Relaxed structures from a DFT study of Cu on Zn's site next to a vacancy of O in ZnO (P63mc)

They can include metastable forms, forms that only their symmetry keeps from distorting, and reference structures, such as a clean host or a free molecule. Many lattices were held, and may come from another functional. Learned potentials proposed many of the starting structures, and made any amorphous part.

A supercell with the defect (1 Cu, 69 O and 69 Zn atoms, charge +1), relaxed in r2SCAN:
139
Lattice="0 11.2078 -5.2115 8.0885 -8.4059 -5.2115 -8.0885 -8.4059 -5.2115" pbc="T T T"
O 0.001 -9.326 -13.686
O -0.001 -3.737 -13.646
Zn -3.204 -1.856 -13.062
Zn -0.05 -1.841 -13.064
Zn 0.001 -7.464 -13.035
Zn -1.64 -4.678 -12.982
Zn 1.637 -4.671 -12.99
Zn 3.242 -1.884 -12.997
O 1.633 -10.232 -11.08
O -1.549 -10.144 -11.063
O 0.021 -7.441 -11.064
O 3.227 -7.441 -11.074
O -3.232 -1.869 -11.066
O 0.002 -1.874 -11.078
O -4.836 0.944 -11.065
O -1.606 0.942 -11.057
O 4.825 0.918 -11.065
O -3.228 -7.462 -11.047
O -1.609 -4.671 -11.025
O 1.613 -4.653 -11.036
O 3.229 -1.874 -11.039
O 1.607 0.918 -11.025
Zn -1.612 -0.929 -10.453
Zn 0.04 -9.285 -10.38
Zn -1.605 -6.544 -10.412
Zn 1.619 -6.515 -10.406
Zn -3.224 -3.722 -10.427
Zn -0.001 -3.718 -10.403
Zn 3.225 -3.735 -10.395
Zn 1.601 -0.952 -10.412
Zn -4.835 -0.926 -10.449
Zn 4.839 -0.939 -10.41
Zn -6.444 1.836 -10.443
Zn 6.436 1.802 -10.43
Zn -3.214 1.871 -10.435
Zn -0.005 1.87 -10.404
Zn 3.218 1.85 -10.405
Zn -0.032 -15.319 -10.294
Zn 1.924 -11.929 -10.3
O -1.621 -12.13 -8.48
O 3.22 -9.346 -8.459
O 4.846 -6.553 -8.467
O 6.428 -3.71 -8.49
O -4.853 -0.92 -8.465
O -1.613 -0.937 -8.465
O -6.479 1.891 -8.471
O -3.237 1.868 -8.456
O 6.473 1.879 -8.458
O -4.865 4.676 -8.455
O 1.616 -12.14 -8.439
O -3.226 -9.325 -8.438
O 0.015 -9.319 -8.421
O -4.852 -6.538 -8.443
O -1.61 -6.532 -8.438
O 1.624 -6.531 -8.435
O -6.474 -3.722 -8.436
O -3.235 -3.73 -8.442
O 0.007 -3.728 -8.43
O 3.238 -3.738 -8.429
O 1.622 -0.94 -8.436
O 4.858 -0.929 -8.441
O 0.001 1.872 -8.416
O 3.238 1.865 -8.431
O -1.616 4.67 -8.423
O 1.608 4.664 -8.414
O 4.849 4.654 -8.417
Zn -4.843 -4.674 -7.852
Zn -6.472 -1.832 -7.851
Zn -4.833 -10.277 -7.833
Zn -1.606 -10.292 -7.841
Zn 1.606 -10.251 -7.771
Zn 4.836 -10.28 -7.827
Zn -3.221 -7.465 -7.813
Zn 0.006 -7.452 -7.793
Zn 3.23 -7.474 -7.803
Zn -1.61 -4.664 -7.824
Zn 1.617 -4.667 -7.796
Zn 4.842 -4.695 -7.814
Zn -3.236 -1.853 -7.841
Zn -0.002 -1.86 -7.809
Zn 3.243 -1.868 -7.809
Zn 6.482 -1.845 -7.807
Zn -4.863 0.948 -7.838
Zn -1.625 0.924 -7.836
Zn 1.623 0.926 -7.818
Zn 4.857 0.937 -7.808
Zn -3.245 3.733 -7.841
Zn -0.005 3.732 -7.783
Zn 3.226 3.729 -7.798
Zn 1.621 6.547 -7.836
Zn -1.635 6.554 -7.847
O -6.475 -7.456 -5.86
O 6.443 -7.509 -5.864
O 4.788 -4.797 -5.855
O -4.868 -4.675 -5.863
O -3.25 -1.871 -5.856
O -3.262 3.738 -5.861
O -1.628 6.569 -5.868
O 0.001 9.36 -5.855
O -3.236 -7.459 -5.832
O 0.004 -7.473 -5.817
O 3.216 -7.504 -5.832
O -1.61 -4.685 -5.842
O 1.618 -4.682 -5.822
O -0.003 -1.87 -5.835
O 3.248 -1.874 -5.832
O -1.633 0.921 -5.849
O 1.627 0.922 -5.832
O -0.007 3.737 -5.769
O 3.241 3.735 -5.819
O 1.618 6.559 -5.849
Cu 6.069 -3.5 -5.379
Zn -0.005 1.819 -5.26
Zn -1.673 4.708 -5.286
Zn 1.647 4.704 -5.254
Zn 4.83 -6.599 -5.166
Zn -4.847 -6.541 -5.21
Zn -1.608 -6.548 -5.193
Zn 1.619 -6.546 -5.185
Zn -3.198 -3.738 -5.24
Zn 0.006 -3.741 -5.22
Zn 3.24 -3.75 -5.207
Zn 1.626 -0.954 -5.215
Zn -4.819 -0.869 -5.22
Zn -1.624 -0.949 -5.221
Zn 4.859 -0.921 -5.199
Zn -3.239 1.878 -5.228
Zn 3.244 1.863 -5.214
Zn -0.005 7.485 -5.239
O -3.264 -3.738 -3.264
O -0.007 -3.737 -3.242
O 3.238 -3.739 -3.233
O -1.629 -0.95 -3.244
O 1.621 -0.94 -3.235
O -0.009 1.856 -3.227
Zn -0.035 3.751 -3.034
Zn -0.001 -1.874 -2.626
Zn -1.644 0.913 -2.634
Zn 1.632 0.921 -2.635
